Relaxed crystal structures

Rb4SnO4 (P-1), relaxed in r2SCANh:
{"group": "P-1", "cell": {"a": 6.772, "b": 6.802, "c": 10.103, "alpha": 71.56, "beta": 79.12, "gamma": 66.49}, "sites": [["Rb", "2i", 0.2138, 0.4658, 0.1217], ["Rb", "2i", 0.2371, 0.2636, 0.5316], ["Rb", "2i", 0.2577, 0.9114, 0.3373], ["Rb", "2i", 0.2772, 0.0074, 0.9425], ["Sn", "2i", 0.2748, 0.6563, 0.7475], ["O", "2i", 0.0396, 0.7992, 0.8742], ["O", "2i", 0.1272, 0.6633, 0.5958], ["O", "2i", 0.4495, 0.3535, 0.8504], ["O", "2i", 0.4608, 0.8342, 0.6883]]}

RbLuO2 (R-3m), relaxed in r2SCANh:
{"group": "R-3m", "cell": {"a": 3.398, "c": 19.432}, "sites": [["Rb", "3a", 0, 0, 0], ["Lu", "3b", 0, 0, 0.5], ["O", "6c", 0, 0, 0.2246]]}

Hf2SnO6 (Pbcn), relaxed in r2SCANh:
{"group": "Pbcn", "cell": {"a": 14.533, "b": 5.724, "c": 5.221}, "sites": [["Hf", "8d", 0.1657, 0.1759, 0.2395], ["Sn", "4c", 0, 0.6672, 0.25], ["O", "8d", 0.0754, 0.3939, 0.4218], ["O", "8d", 0.0904, 0.1091, 0.9111], ["O", "8d", 0.241, 0.1077, 0.5689]]}

Hf2SnO6 (P21/c), relaxed in r2SCANh:
{"group": "P2_1/c", "cell": {"a": 5.118, "b": 15.156, "c": 5.417, "beta": 96.41}, "sites": [["Hf", "4e", 0.2672, 0.0115, 0.2082], ["Hf", "4e", 0.2657, 0.3424, 0.204], ["Sn", "4e", 0.2679, 0.6735, 0.196], ["O", "4e", 0.0538, 0.0976, 0.3784], ["O", "4e", 0.0617, 0.4348, 0.3745], ["O", "4e", 0.0819, 0.7671, 0.3778], ["O", "4e", 0.4163, 0.2392, 0.4088], ["O", "4e", 0.4548, 0.5896, 0.4636], ["O", "4e", 0.4535, 0.919, 0.4611]]}

Hf2SnO6 (P21/c), relaxed in r2SCANh:
{"group": "P2_1/c", "cell": {"a": 5.124, "b": 5.057, "c": 16.216, "beta": 97.04}, "sites": [["Hf", "4e", 0.2734, 0.0232, 0.0684], ["Sn", "4e", 0.2557, 0.0165, 0.3991], ["Hf", "4e", 0.2749, 0.0505, 0.738], ["O", "4e", 0.0703, 0.2916, 0.1259], ["O", "4e", 0.0695, 0.2995, 0.4584], ["O", "4e", 0.0521, 0.3144, 0.7907], ["O", "4e", 0.4597, 0.7378, 0.1518], ["O", "4e", 0.4344, 0.7484, 0.4808], ["O", "4e", 0.4457, 0.7638, 0.8187]]}

Hf2SnO6 (Pbcn), relaxed in r2SCANh:
{"group": "Pbcn", "cell": {"a": 4.847, "b": 17.181, "c": 5.219}, "sites": [["Hf", "4c", 0, 0.1084, 0.25], ["Hf", "4c", 0, 0.7751, 0.25], ["Sn", "4c", 0, 0.444, 0.25], ["O", "8d", 0.2225, 0.2025, 0.0793], ["O", "8d", 0.2256, 0.4645, 0.5767], ["O", "8d", 0.2302, 0.13, 0.5803]]}

Hf2SnO6 (P21/c), relaxed in r2SCANh:
{"group": "P2_1/c", "cell": {"a": 15.379, "b": 5.055, "c": 5.402, "beta": 96.66}, "sites": [["Hf", "4e", 0.089, 0.0282, 0.2038], ["Hf", "4e", 0.4244, 0.0303, 0.2153], ["Sn", "4e", 0.7537, 0.0195, 0.187], ["O", "4e", 0.0195, 0.2932, 0.3813], ["O", "4e", 0.3579, 0.3108, 0.3773], ["O", "4e", 0.6903, 0.3097, 0.3576], ["O", "4e", 0.1426, 0.7124, 0.4143], ["O", "4e", 0.4835, 0.753, 0.4681], ["O", "4e", 0.8151, 0.7796, 0.4613]]}

Hf7Sn3O20 (Pc), relaxed in r2SCANh:
{"group": "Pc", "cell": {"a": 25.626, "b": 5.068, "c": 5.388, "beta": 97.07}, "sites": [["Hf", "2a", 0.0534, 0.7818, 0.2038], ["Sn", "2a", 0.1471, 0.7283, 0.8119], ["Hf", "2a", 0.2543, 0.7815, 0.2173], ["Hf", "2a", 0.3448, 0.7192, 0.7887], ["Sn", "2a", 0.4519, 0.7703, 0.195], ["Hf", "2a", 0.5462, 0.7218, 0.8055], ["Hf", "2a", 0.6533, 0.779, 0.2162], ["Sn", "2a", 0.7474, 0.7293, 0.8262], ["Hf", "2a", 0.8546, 0.7826, 0.2315], ["Hf", "2a", 0.9453, 0.7155, 0.8002], ["O", "2a", 0.0107, 0.0479, 0.375], ["O", "2a", 0.0846, 0.462, 0.4151], ["O", "2a", 0.1099, 0.9671, 0.5344], ["O", "2a", 0.1848, 0.437, 0.6448], ["O", "2a", 0.2138, 0.062, 0.3765], ["O", "2a", 0.2891, 0.5021, 0.471], ["O", "2a", 0.3089, 0.9952, 0.5327], ["O", "2a", 0.3843, 0.4364, 0.6301], ["O", "2a", 0.4132, 0.0606, 0.3624], ["O", "2a", 0.4882, 0.5289, 0.4697], ["O", "2a", 0.5134, 0.0355, 0.5912], ["O", "2a", 0.5874, 0.4542, 0.6308], ["O", "2a", 0.611, 0.0433, 0.3915], ["O", "2a", 0.6848, 0.461, 0.4266], ["O", "2a", 0.7101, 0.9682, 0.5499], ["O", "2a", 0.7851, 0.4378, 0.6585], ["O", "2a", 0.814, 0.0611, 0.3919], ["O", "2a", 0.8897, 0.5029, 0.4859], ["O", "2a", 0.9092, 0.9965, 0.546], ["O", "2a", 0.9869, 0.4444, 0.6319]]}

Hf7Sn3O20 (P2/c), relaxed in r2SCANh:
{"group": "P2/c", "cell": {"a": 24.22, "b": 5.728, "c": 5.219, "beta": 89.77}, "sites": [["Sn", "2e", 0, 0.6649, 0.25], ["Sn", "4g", 0.0972, 0.1661, 0.2473], ["Hf", "4g", 0.1967, 0.6759, 0.2569], ["Hf", "4g", 0.2978, 0.1778, 0.2534], ["Hf", "4g", 0.3989, 0.6781, 0.2519], ["Hf", "2f", 0.5, 0.1781, 0.25], ["O", "4g", 0.0449, 0.3928, 0.4207], ["O", "4g", 0.0527, 0.1086, 0.9185], ["O", "4g", 0.1424, 0.106, 0.5744], ["O", "4g", 0.1518, 0.3899, 0.0877], ["O", "4g", 0.2422, 0.3937, 0.4282], ["O", "4g", 0.2526, 0.1081, 0.925], ["O", "4g", 0.3433, 0.1068, 0.5802], ["O", "4g", 0.3534, 0.3929, 0.0806], ["O", "4g", 0.4444, 0.393, 0.4233], ["O", "4g", 0.4545, 0.107, 0.923]]}
